AgBiSiSe4 (P1)

This crystal was modelled from AgInSiSe4 (I-4; itself a constructed crystal) by replacing In by Bi, then rearranging the Ag and Bi atoms into a pattern of space group P1.

Method
VASP relaxed the cell in PBEsol, with PBE PAW potentials (Si, Se, Ag, Bi_d), a 450 eV cutoff, Gaussian smearing of 0.02 eV. That geometry also served for the hybrid HSE06 (VASP).

Computing times, on virtual CPUs of a shared Intel Xeon server
Method | k-points | One run
PBEsol (VASP) | 3×3×3 | not given
r2SCAN (VASP) | 3×3×3 | not given
TASK (GPAW) | 3×3×3 | 10 min on 8 CPUs
HSE06 (VASP) | 2×2×2 | not given
One run is the wall time to compute the 21-atom cell from scratch, at fixed geometry with those k-points, plus any analysis of its bands, orbitals and charges, which differs between methods.

An atom moved by 1.9 Å as the cell relaxed, so its bonds may not be those that it was built with. The cell's proportions changed by 29% as it relaxed. Spin-orbit coupling is left out of the properties listed below, though the crystal holds Bi.

Structure
The crystal is triclinic (P1). Its primitive cell in extended XYZ format, in Å:
21
Lattice="-3.3838 3.1895 -5.0356 3.1481 -3.2657 -4.9531 -5.4128 -11.7931 -0.1983" pbc="T T T"
Si -0.145 -0.43 -5.102
Si -5.969 -5.678 -4.827
Si 0.067 -5.792 -5.179
Se -4.08 -12.973 -3.703
Se -4.287 -6.821 -3.663
Se -1.761 -3.812 -9.084
Se -6.839 -7.302 -6.192
Se -1.242 -7.067 -6.527
Se -1.316 -2.013 -6.287
Se -4.418 -7.694 -8.799
Se -1.237 -4.961 -3.454
Se -1.729 1.06 -4.38
Se -4.333 -10.909 -6.708
Se -4.654 -4.286 -6.154
Se 1.159 -4.276 -6.526
Ag -2.673 -14.465 -5.309
Ag -1.114 -9.668 -6.019
Ag -3.144 -5.669 -7.79
Bi -3.131 -2.995 -4.208
Bi -5.47 -9.157 -2.818
Bi 0.097 -3.005 -1.683

Properties
Property | Method and value
Band gap (eV) | PBEsol gives 0.93, HSE06 gives 1.51
Formation energy (eV/atom) | PBEsol gives −0.255
Volume per atom (Å³) | PBEsol gives 26.62

In PBEsol the gap is indirect; the valence edge is mainly Se p; the conduction edge is mainly Bi p and Se p. The hybrid DD-r2SCANH in the program VASP has no result, as it needs a permittivity, and no sound one was reached.

Stability
At 0 K, the machine-learned potential PET-OMAD-S finds no imaginary vibration at the zone centre.